Relaxed structures from a DFT study of an adlayer of atomic Cl on Al/Co-terminated CoAl(110)

They can include metastable forms and reference structures, such as a clean host or a free molecule. Learned potentials proposed many of the starting structures, and made any amorphous part.

A slab (Al32Cl10Co32), relaxed in rev-vdW-DF2 with the first 32 atoms held:
74
Lattice="9.8332 0 0 -3.2777 9.2708 0 0 0 22.5" pbc="T T F"
Al 0 0 6
Co 2.458 0 6
Al 4.917 0 6
Co 7.375 0 6
Co -0.819 2.318 6
Al 1.639 2.318 6
Co 4.097 2.318 6
Al 6.555 2.318 6
Al -1.639 4.635 6
Co 0.819 4.635 6
Al 3.278 4.635 6
Co 5.736 4.635 6
Co -2.458 6.953 6
Al 0 6.953 6
Co 2.458 6.953 6
Al 4.917 6.953 6
Co 0.819 1.159 8.007
Al 3.278 1.159 8.007
Co 5.736 1.159 8.007
Al 8.194 1.159 8.007
Al 0 3.477 8.007
Co 2.458 3.477 8.007
Al 4.917 3.477 8.007
Co 7.375 3.477 8.007
Co -0.819 5.794 8.007
Al 1.639 5.794 8.007
Co 4.097 5.794 8.007
Al 6.555 5.794 8.007
Al -1.639 8.112 8.007
Co 0.819 8.112 8.007
Al 3.278 8.112 8.007
Co 5.736 8.112 8.007
Al 0 0.001 9.988
Co 2.436 0.009 10.017
Al 4.917 0 9.96
Co -0.803 2.301 10.015
Al 1.648 2.331 10.024
Al 6.569 2.308 9.959
Al -1.639 4.636 9.961
Al 4.907 6.94 10.022
Al -0.014 6.963 9.958
Co 7.358 6.972 10.016
Co 4.118 9.261 10.014
Co 4.09 2.32 10.055
Co 0.824 4.629 10.054
Al 3.278 4.635 10.065
Co 5.731 4.641 10.053
Co 2.466 6.95 10.054
Co 5.742 1.163 11.825
Co 7.374 3.471 11.824
Co -0.816 5.801 11.823
Co 0.815 8.107 11.822
Co 0.818 1.155 11.907
Co 5.739 8.116 11.904
Al 3.27 1.098 12.121
Al -0.054 3.446 12.123
Al 4.969 3.441 12.101
Co 2.456 3.473 12.051
Al 1.589 5.831 12.102
Co 4.101 5.799 12.051
Al 6.61 5.822 12.115
Al 3.288 8.174 12.12
Al 8.215 1.144 12.226
Al -1.658 8.125 12.243
Cl 6.374 0.619 13.915
Cl 3.662 2.548 13.891
Cl 8.101 3.061 13.914
Cl 1.184 4.301 13.89
Cl 5.377 4.975 13.889
Cl -1.54 6.216 13.912
Cl 2.899 6.727 13.891
Cl 0.186 8.656 13.911
Cl 0.867 1.222 14.085
Cl 5.695 8.051 14.082

A slab (Al32Cl10Co32), relaxed in rev-vdW-DF2 with the first 32 atoms held:
74
Lattice="9.8332 0 0 -3.2777 9.2708 0 0 0 22.5" pbc="T T F"
Al 0 0 6
Co 2.458 0 6
Al 4.917 0 6
Co 7.375 0 6
Co -0.819 2.318 6
Al 1.639 2.318 6
Co 4.097 2.318 6
Al 6.555 2.318 6
Al -1.639 4.635 6
Co 0.819 4.635 6
Al 3.278 4.635 6
Co 5.736 4.635 6
Co -2.458 6.953 6
Al 0 6.953 6
Co 2.458 6.953 6
Al 4.917 6.953 6
Co 0.819 1.159 8.007
Al 3.278 1.159 8.007
Co 5.736 1.159 8.007
Al 8.194 1.159 8.007
Al 0 3.477 8.007
Co 2.458 3.477 8.007
Al 4.917 3.477 8.007
Co 7.375 3.477 8.007
Co -0.819 5.794 8.007
Al 1.639 5.794 8.007
Co 4.097 5.794 8.007
Al 6.555 5.794 8.007
Al -1.639 8.112 8.007
Co 0.819 8.112 8.007
Al 3.278 8.112 8.007
Co 5.736 8.112 8.007
Al 8.186 4.643 9.947
Al 4.921 0.021 9.976
Co -0.804 2.297 10.03
Al 1.659 2.313 10.013
Co 4.094 2.308 10.022
Al 6.558 2.317 9.952
Co 0.834 4.623 10.025
Al 3.277 4.632 10.013
Co 5.724 4.649 10.014
Al 4.903 6.933 9.987
Co -2.462 6.964 10.048
Al -0.003 6.972 9.969
Co 2.447 6.966 10.044
Co -0.813 9.263 10.026
Al -3.24 9.252 10.111
Co 4.131 9.253 10.051
Co 7.423 3.493 11.836
Co -0.884 5.866 11.809
Co 5.693 1.228 11.878
Co 0.603 8.324 11.861
Al 8.093 1.233 12.039
Al 4.996 3.436 11.985
Al -0.064 3.529 12.037
Co 2.497 3.49 11.996
Co 4.018 5.813 11.994
Co 5.552 7.862 12.048
Co 1.452 1.09 12.064
Al 6.58 5.746 12.121
Al 1.549 5.881 12.087
Al 3.129 8.167 12.116
Al -1.582 7.934 12.772
Al 3.629 1.144 13.059
Cl 9.626 0.231 13.375
Cl 1.185 2.654 13.734
Cl 3.819 4.22 13.759
Cl 0.014 5.313 13.821
Cl 6.704 1.106 13.937
Cl 6.924 4.333 13.934
Cl 1.615 7.797 13.859
Cl 4.635 7.128 13.956
Cl -1.684 7.713 14.944
Cl 3.667 1.306 15.207

A slab (Al32Cl11Co32), relaxed in rev-vdW-DF2 with the first 32 atoms held:
75
Lattice="9.8332 0 0 -3.2777 9.2708 0 0 0 22.5" pbc="T T F"
Al 0 0 6
Co 2.458 0 6
Al 4.917 0 6
Co 7.375 0 6
Co -0.819 2.318 6
Al 1.639 2.318 6
Co 4.097 2.318 6
Al 6.555 2.318 6
Al -1.639 4.635 6
Co 0.819 4.635 6
Al 3.278 4.635 6
Co 5.736 4.635 6
Co -2.458 6.953 6
Al 0 6.953 6
Co 2.458 6.953 6
Al 4.917 6.953 6
Co 0.819 1.159 8.007
Al 3.278 1.159 8.007
Co 5.736 1.159 8.007
Al 8.194 1.159 8.007
Al 0 3.477 8.007
Co 2.458 3.477 8.007
Al 4.917 3.477 8.007
Co 7.375 3.477 8.007
Co -0.819 5.794 8.007
Al 1.639 5.794 8.007
Co 4.097 5.794 8.007
Al 6.555 5.794 8.007
Al -1.639 8.112 8.007
Co 0.819 8.112 8.007
Al 3.278 8.112 8.007
Co 5.736 8.112 8.007
Al 1.642 2.316 9.938
Al 3.274 4.638 9.941
Al 4.919 6.951 9.938
Al 4.924 0.028 9.996
Co 4.086 2.303 10.006
Al 6.549 2.322 10.012
Al 8.17 4.619 9.996
Co 5.746 4.651 10.006
Co -2.454 6.948 10.05
Al -3.262 9.26 9.973
Co -0.813 9.269 10.05
Co 7.375 0.001 10.051
Co 9.013 2.317 10.051
Co 0.786 4.658 10.06
Al -0.03 6.975 10.124
Co 2.425 6.977 10.06
Co 1.046 1.057 11.82
Co 2.544 3.361 11.809
Co 4.235 5.752 11.809
Co 5.908 7.932 11.82
Co 5.775 1.203 12.016
Co 7.347 3.425 12.016
Al 4.85 3.523 11.967
Co -1.234 5.68 12.031
Al 1.818 5.668 12.038
Co 0.789 8.541 12.031
Al 8.329 1.064 12.102
Al 0.094 3.382 12.1
Al 3.398 8.054 12.1
Al -1.678 8.14 12.6
Al 3.192 1.357 12.963
Al 6.34 5.809 12.964
Cl 0.308 6.735 13.332
Cl 0.115 1.636 13.797
Cl 5.942 2.751 13.774
Cl 1.754 4.001 13.8
Cl -1.284 4.28 13.795
Cl 3.368 6.284 13.8
Cl 5.051 8.617 13.797
Cl 2.092 9.054 13.795
Cl -1.762 8.199 14.8
Cl 3.288 1.667 15.115
Cl 6.079 5.614 15.115

A slab (Al32Cl11Co32), relaxed in rev-vdW-DF2 with the first 32 atoms held:
75
Lattice="9.8332 0 0 -3.2777 9.2708 0 0 0 22.5" pbc="T T F"
Al 0 0 6
Co 2.458 0 6
Al 4.917 0 6
Co 7.375 0 6
Co -0.819 2.318 6
Al 1.639 2.318 6
Co 4.097 2.318 6
Al 6.555 2.318 6
Al -1.639 4.635 6
Co 0.819 4.635 6
Al 3.278 4.635 6
Co 5.736 4.635 6
Co -2.458 6.953 6
Al 0 6.953 6
Co 2.458 6.953 6
Al 4.917 6.953 6
Co 0.819 1.159 8.007
Al 3.278 1.159 8.007
Co 5.736 1.159 8.007
Al 8.194 1.159 8.007
Al 0 3.477 8.007
Co 2.458 3.477 8.007
Al 4.917 3.477 8.007
Co 7.375 3.477 8.007
Co -0.819 5.794 8.007
Al 1.639 5.794 8.007
Co 4.097 5.794 8.007
Al 6.555 5.794 8.007
Al -1.639 8.112 8.007
Co 0.819 8.112 8.007
Al 3.278 8.112 8.007
Co 5.736 8.112 8.007
Al 4.918 0.011 9.967
Co 7.379 0.003 10.004
Al 1.64 2.315 10.011
Co 4.083 2.334 10.03
Al 6.56 2.342 9.954
Co 9.003 2.323 10.032
Co 0.82 4.613 10.046
Al 3.276 4.626 10.007
Co 5.763 4.646 10.035
Co 2.458 6.958 9.992
Al 4.914 6.964 9.986
Co 7.358 6.979 10.033
Al 6.545 9.248 9.988
Co -0.829 9.255 10.028
Al -1.637 4.644 10.065
Al -0.071 6.919 10.104
Co 5.734 1.262 11.825
Co 0.862 1.036 11.856
Co 4.068 5.83 11.87
Co 0.819 8.218 11.88
Co 7.295 3.37 11.992
Co 2.401 3.475 12.007
Al 1.647 5.892 11.976
Al 6.613 5.908 12.038
Al 3.292 8.125 12.038
Co 5.716 8.118 11.976
Al 3.271 1.118 12.078
Al 8.224 1.119 12.082
Al -0.068 3.439 12.073
Al 4.863 3.546 12.117
Co -1.536 8.122 12.08
Cl 7.797 4.886 13.632
Cl 0.03 1.753 13.846
Cl 6.672 1.824 13.803
Cl 1.108 4.716 13.815
Cl 4.6 5.09 13.926
Cl 1.919 7.978 13.896
Cl 3.231 2.274 13.996
Cl -1.2 7.988 14.325
Cl 5.283 8.154 14.304
Al 6.949 7.983 15.785
Cl 6.824 6.125 16.764
Cl 0.481 0.426 16.999

A slab (Al32Cl11Co32), relaxed in rev-vdW-DF2 with the first 32 atoms held:
75
Lattice="9.8332 0 0 -3.2777 9.2708 0 0 0 22.5" pbc="T T F"
Al 0 0 6
Co 2.458 0 6
Al 4.917 0 6
Co 7.375 0 6
Co -0.819 2.318 6
Al 1.639 2.318 6
Co 4.097 2.318 6
Al 6.555 2.318 6
Al -1.639 4.635 6
Co 0.819 4.635 6
Al 3.278 4.635 6
Co 5.736 4.635 6
Co -2.458 6.953 6
Al 0 6.953 6
Co 2.458 6.953 6
Al 4.917 6.953 6
Co 0.819 1.159 8.007
Al 3.278 1.159 8.007
Co 5.736 1.159 8.007
Al 8.194 1.159 8.007
Al 0 3.477 8.007
Co 2.458 3.477 8.007
Al 4.917 3.477 8.007
Co 7.375 3.477 8.007
Co -0.819 5.794 8.007
Al 1.639 5.794 8.007
Co 4.097 5.794 8.007
Al 6.555 5.794 8.007
Al -1.639 8.112 8.007
Co 0.819 8.112 8.007
Al 3.278 8.112 8.007
Co 5.736 8.112 8.007
Al 1.659 2.303 9.947
Al 4.914 6.955 9.903
Al 4.895 0.015 9.975
Co 7.371 0.009 10.034
Co 4.108 2.322 9.986
Al 6.556 2.327 9.998
Al -1.627 4.627 10.035
Co 5.753 4.639 10.049
Al -0.009 6.95 9.999
Co 7.377 6.935 10.049
Co 2.448 6.955 10.034
Co -0.82 9.259 9.986
Al 0.01 0.001 10.062
Co 9.009 2.304 10.071
Co 0.83 4.645 10.071
Al 3.279 4.626 10.063
Co 5.541 1.248 11.892
Co 4.177 6.059 11.932
Co 5.514 7.946 11.931
Co 0.669 8.267 11.895
Co 1.294 1.159 12.001
Co 2.615 3.025 12.003
Al 0.094 3.41 12.015
Al 4.928 3.495 12.019
Co 7.368 3.474 12.018
Co -0.82 5.801 12.018
Al -1.653 8.094 12.019
Al 8.097 1.111 12.052
Al 6.589 5.769 12.099
Al 1.649 5.906 12.053
Al 3.098 8.239 12.121
Al 3.609 0.929 13.346
Cl 9.795 0.022 13.421
Cl 3.243 4.662 13.419
Cl 8.592 2.645 13.781
Cl 0.373 4.927 13.779
Cl 6.529 0.675 13.864
Cl -1.862 6.749 13.95
Cl 1.533 7.531 13.871
Cl 1.769 2.224 14.028
Cl 6.122 4.132 13.951
Cl 4.722 7.088 13.986
Cl 3.896 0.742 15.513

A slab (Al32Cl11Co32), relaxed in rev-vdW-DF2 with the first 32 atoms held:
75
Lattice="9.8332 0 0 -3.2777 9.2708 0 0 0 22.5" pbc="T T F"
Al 0 0 6
Co 2.458 0 6
Al 4.917 0 6
Co 7.375 0 6
Co -0.819 2.318 6
Al 1.639 2.318 6
Co 4.097 2.318 6
Al 6.555 2.318 6
Al -1.639 4.635 6
Co 0.819 4.635 6
Al 3.278 4.635 6
Co 5.736 4.635 6
Co -2.458 6.953 6
Al 0 6.953 6
Co 2.458 6.953 6
Al 4.917 6.953 6
Co 0.819 1.159 8.007
Al 3.278 1.159 8.007
Co 5.736 1.159 8.007
Al 8.194 1.159 8.007
Al 0 3.477 8.007
Co 2.458 3.477 8.007
Al 4.917 3.477 8.007
Co 7.375 3.477 8.007
Co -0.819 5.794 8.007
Al 1.639 5.794 8.007
Co 4.097 5.794 8.007
Al 6.555 5.794 8.007
Al -1.639 8.112 8.007
Co 0.819 8.112 8.007
Al 3.278 8.112 8.007
Co 5.736 8.112 8.007
Al 1.649 2.285 9.999
Co 4.088 2.305 10.012
Al 6.529 2.345 9.965
Co -0.819 2.362 10.045
Co 0.821 4.603 10.046
Al 3.312 4.62 9.964
Co 5.728 4.625 10.027
Al 0.001 6.94 9.954
Co -2.443 6.974 10.019
Co 2.501 6.969 10.044
Co -0.832 9.252 10.018
Al 1.605 9.269 10
Co 4.066 9.263 10.046
Al 6.543 9.268 9.953
Al 8.194 4.622 10.071
Al 4.904 6.949 10.07
Co 0.836 1.03 11.86
Co 5.547 1.303 11.856
Al 8.092 1.287 11.918
Co 2.657 3.347 11.854
Al 1.795 5.741 11.917
Al 6.598 5.854 11.887
Co 0.693 8.085 11.86
Co -0.721 5.909 11.961
Co 5.812 8.242 11.96
Al 0.209 3.4 12.223
Co 6.576 3.397 12.157
Co 4.289 5.016 12.158
Al 3.136 8.283 12.223
Al 3.203 1.053 12.33
Al -1.637 8.114 12.642
Cl 7.782 4.842 13.489
Cl 5.249 6.634 13.489
Cl 9.324 0.499 13.642
Cl 0.641 6.639 13.641
Cl 6.624 1.891 13.883
Cl 2.853 4.559 13.883
Al 4.74 3.228 14.035
Cl 0.207 3.279 14.453
Cl 3.021 8.241 14.453
Cl 3.494 1.466 14.689
Cl -1.765 7.932 14.845
Cl 5.413 4.179 15.829

A slab (Al32Cl11Co32, net moment 4.9 μB), relaxed in rev-vdW-DF2 with the first 32 atoms held:
75
Lattice="9.8332 0 0 -3.2777 9.2708 0 0 0 22.5" pbc="T T F"
Al 0 0 6
Co 2.458 0 6
Al 4.917 0 6
Co 7.375 0 6
Co -0.819 2.318 6
Al 1.639 2.318 6
Co 4.097 2.318 6
Al 6.555 2.318 6
Al -1.639 4.635 6
Co 0.819 4.635 6
Al 3.278 4.635 6
Co 5.736 4.635 6
Co -2.458 6.953 6
Al 0 6.953 6
Co 2.458 6.953 6
Al 4.917 6.953 6
Co 0.819 1.159 8.007
Al 3.278 1.159 8.007
Co 5.736 1.159 8.007
Al 8.194 1.159 8.007
Al 0 3.477 8.007
Co 2.458 3.477 8.007
Al 4.917 3.477 8.007
Co 7.375 3.477 8.007
Co -0.819 5.794 8.007
Al 1.639 5.794 8.007
Co 4.097 5.794 8.007
Al 6.555 5.794 8.007
Al -1.639 8.112 8.007
Co 0.819 8.112 8.007
Al 3.278 8.112 8.007
Co 5.736 8.112 8.007
Al 3.27 4.641 9.948
Co 2.464 0.01 10.005
Al 4.919 0.019 10.046
Al 1.65 2.312 9.963
Co 4.085 2.304 10.014
Al 6.552 2.32 9.96
Al 8.178 4.627 10.046
Co 5.745 4.651 10.014
Al 4.926 6.944 9.963
Co 7.368 6.944 10.005
Al -0.022 6.969 10.023
Al -3.251 9.252 9.98
Co -0.799 2.31 10.064
Co 0.78 4.665 10.094
Co 2.417 6.98 10.095
Co 4.112 9.254 10.064
Co 2.548 3.403 11.833
Co 4.197 5.734 11.833
Co 1.149 0.941 11.885
Co 6.052 7.874 11.885
Co 5.881 1.243 11.986
Co 7.343 3.312 11.986
Al 4.866 3.512 11.996
Co -1.368 6.159 12.007
Co 0.293 8.508 12.007
Al 8.391 1.02 12.083
Al 0.126 3.332 12.079
Al 1.732 5.728 12.101
Al 3.456 8.041 12.079
Al 3.222 1.465 13.008
Al 6.249 5.745 13.009
Al -1.879 8.282 13.287
Cl -1.306 4.357 13.597
Cl 0.261 6.768 13.591
Cl 2.012 9.05 13.597
Cl 0.101 1.659 13.829
Cl 6.018 2.698 13.831
Cl 1.729 4.017 13.836
Cl 3.344 6.302 13.837
Cl 5.025 8.622 13.829
Cl 3.333 1.664 15.156
Cl 6.097 5.574 15.157
Cl -1.865 8.272 15.412

A slab (Al32Cl12Co32), relaxed in rev-vdW-DF2 with the first 32 atoms held:
76
Lattice="9.8332 0 0 -3.2777 9.2708 0 0 0 22.5" pbc="T T F"
Al 0 0 6
Co 2.458 0 6
Al 4.917 0 6
Co 7.375 0 6
Co -0.819 2.318 6
Al 1.639 2.318 6
Co 4.097 2.318 6
Al 6.555 2.318 6
Al -1.639 4.635 6
Co 0.819 4.635 6
Al 3.278 4.635 6
Co 5.736 4.635 6
Co -2.458 6.953 6
Al 0 6.953 6
Co 2.458 6.953 6
Al 4.917 6.953 6
Co 0.819 1.159 8.007
Al 3.278 1.159 8.007
Co 5.736 1.159 8.007
Al 8.194 1.159 8.007
Al 0 3.477 8.007
Co 2.458 3.477 8.007
Al 4.917 3.477 8.007
Co 7.375 3.477 8.007
Co -0.819 5.794 8.007
Al 1.639 5.794 8.007
Co 4.097 5.794 8.007
Al 6.555 5.794 8.007
Al -1.639 8.112 8.007
Co 0.819 8.112 8.007
Al 3.278 8.112 8.007
Co 5.736 8.112 8.007
Al 4.917 0 9.945
Al 6.555 2.317 9.946
Al -1.639 4.635 9.946
Al 0 6.954 9.947
Al 0 0 10.035
Co 2.432 0.019 10.039
Co -0.793 2.299 10.039
Al 1.639 2.318 10.035
Co 4.07 2.337 10.039
Co 0.846 4.617 10.039
Al 3.277 4.636 10.035
Co 5.709 4.654 10.04
Co 2.485 6.934 10.039
Al 4.917 6.953 10.035
Co 7.348 6.972 10.039
Co 4.124 9.252 10.039
Co 5.734 1.156 11.834
Co 7.374 3.476 11.833
Co -0.82 5.794 11.833
Co 0.822 8.116 11.834
Co 0.819 1.159 12.036
Co 2.458 3.477 12.036
Co 4.097 5.794 12.036
Co 5.736 8.112 12.036
Al 3.3 1.144 12.077
Al 8.17 1.175 12.076
Al -0.024 3.494 12.077
Al 4.939 3.46 12.077
Al 1.615 5.812 12.076
Al 6.579 5.778 12.077
Al -1.615 8.095 12.077
Al 3.255 8.128 12.076
Cl 4.916 0 13.735
Cl 6.555 2.318 13.73
Cl -1.64 4.636 13.731
Cl -0.001 6.953 13.729
Cl 1.955 0.355 13.87
Cl -0.319 1.964 13.869
Cl 3.595 2.672 13.87
Cl 1.32 4.281 13.871
Cl 5.233 4.991 13.87
Cl 2.959 6.599 13.869
Cl 6.873 7.308 13.871
Cl 4.598 8.916 13.87

A slab (Al32Cl12Co32), relaxed in rev-vdW-DF2 with the first 32 atoms held:
76
Lattice="9.8332 0 0 -3.2777 9.2708 0 0 0 22.5" pbc="T T F"
Al 0 0 6
Co 2.458 0 6
Al 4.917 0 6
Co 7.375 0 6
Co -0.819 2.318 6
Al 1.639 2.318 6
Co 4.097 2.318 6
Al 6.555 2.318 6
Al -1.639 4.635 6
Co 0.819 4.635 6
Al 3.278 4.635 6
Co 5.736 4.635 6
Co -2.458 6.953 6
Al 0 6.953 6
Co 2.458 6.953 6
Al 4.917 6.953 6
Co 0.819 1.159 8.007
Al 3.278 1.159 8.007
Co 5.736 1.159 8.007
Al 8.194 1.159 8.007
Al 0 3.477 8.007
Co 2.458 3.477 8.007
Al 4.917 3.477 8.007
Co 7.375 3.477 8.007
Co -0.819 5.794 8.007
Al 1.639 5.794 8.007
Co 4.097 5.794 8.007
Al 6.555 5.794 8.007
Al -1.639 8.112 8.007
Co 0.819 8.112 8.007
Al 3.278 8.112 8.007
Co 5.736 8.112 8.007
Co 2.457 0.021 9.994
Al 1.61 2.346 10.027
Co 4.076 2.332 10.049
Al 6.556 2.295 10.044
Co 9.016 2.298 9.993
Al -1.617 4.593 10.016
Co 0.833 4.638 9.982
Co 5.75 4.63 10.033
Al 3.292 4.668 10.026
Al 4.904 6.949 9.999
Co 7.375 6.933 10.023
Al 0.006 6.965 9.995
Co 2.478 6.987 9.952
Co 4.062 9.257 9.971
Al 6.535 9.265 9.999
Al 1.642 9.256 10.055
Co 0.708 1.228 11.926
Co 2.406 3.598 11.943
Co -0.769 5.742 11.88
Co 5.685 8.038 11.925
Co 5.631 1.108 12.034
Al 8.136 1.099 11.983
Al 5.037 3.43 12.032
Co 7.443 3.467 12.007
Co 4.175 5.861 12.021
Al 1.78 6.08 11.977
Al -1.714 8.151 11.986
Co 0.658 8.177 11.964
Al 3.178 1.2 12.106
Al 6.651 5.751 12.155
Cl 0.647 4.474 13.152
Cl 4.147 7.643 13.403
Cl 3.855 4.212 13.805
Cl 1.687 1.144 13.965
Cl 7.949 3.156 14.225
Cl 0.69 7.55 14.172
Cl 5.579 1.187 14.324
Cl 7.035 6.415 14.595
Al 1.576 8.897 15.754
Al 7.59 4.665 15.864
Cl 3.173 7.902 16.679
Cl -0.389 5.033 16.78
Cl 3.325 0.419 16.945
Cl 5.92 4.035 16.964

A slab (Al32Cl12Co32), relaxed in rev-vdW-DF2 with the first 32 atoms held:
76
Lattice="9.8332 0 0 -3.2777 9.2708 0 0 0 22.5" pbc="T T F"
Al 0 0 6
Co 2.458 0 6
Al 4.917 0 6
Co 7.375 0 6
Co -0.819 2.318 6
Al 1.639 2.318 6
Co 4.097 2.318 6
Al 6.555 2.318 6
Al -1.639 4.635 6
Co 0.819 4.635 6
Al 3.278 4.635 6
Co 5.736 4.635 6
Co -2.458 6.953 6
Al 0 6.953 6
Co 2.458 6.953 6
Al 4.917 6.953 6
Co 0.819 1.159 8.007
Al 3.278 1.159 8.007
Co 5.736 1.159 8.007
Al 8.194 1.159 8.007
Al 0 3.477 8.007
Co 2.458 3.477 8.007
Al 4.917 3.477 8.007
Co 7.375 3.477 8.007
Co -0.819 5.794 8.007
Al 1.639 5.794 8.007
Co 4.097 5.794 8.007
Al 6.555 5.794 8.007
Al -1.639 8.112 8.007
Co 0.819 8.112 8.007
Al 3.278 8.112 8.007
Co 5.736 8.112 8.007
Co 2.47 0.019 10.036
Al 4.911 0.004 9.986
Co 7.387 0.019 10.036
Al 9.828 0.004 9.986
Al 1.643 2.315 9.986
Co 4.084 2.3 10.036
Al 6.559 2.315 9.986
Co 9 2.3 10.036
Al 3.272 4.639 9.986
Al 8.189 4.639 9.986
Co 0.831 4.654 10.036
Co 5.748 4.654 10.036
Co 2.445 6.936 10.036
Co 7.361 6.936 10.036
Al 0.004 6.95 9.986
Al 4.92 6.95 9.986
Al -0.002 3.478 11.904
Al 4.915 3.478 11.904
Al -1.641 8.114 11.904
Al 3.276 8.113 11.904
Co 0.818 1.161 11.979
Co 5.734 1.161 11.979
Co 2.456 3.479 11.979
Co 7.372 3.477 11.979
Co -0.821 5.796 11.979
Co 4.095 5.796 11.979
Co 0.817 8.114 11.979
Co 5.734 8.112 11.979
Al 3.276 1.161 12.506
Al 8.193 1.16 12.507
Al 1.637 5.796 12.508
Al 6.554 5.795 12.507
Cl 1.152 2.663 13.678
Cl 6.069 2.662 13.678
Cl -1.156 4.294 13.677
Cl 3.76 4.295 13.677
Cl -0.486 7.297 13.678
Cl 4.43 7.298 13.678
Cl -2.796 8.93 13.677
Cl 2.122 8.93 13.677
Cl 3.275 1.162 14.787
Cl 8.194 1.159 14.788
Cl 1.636 5.795 14.788
Cl 6.554 5.796 14.787
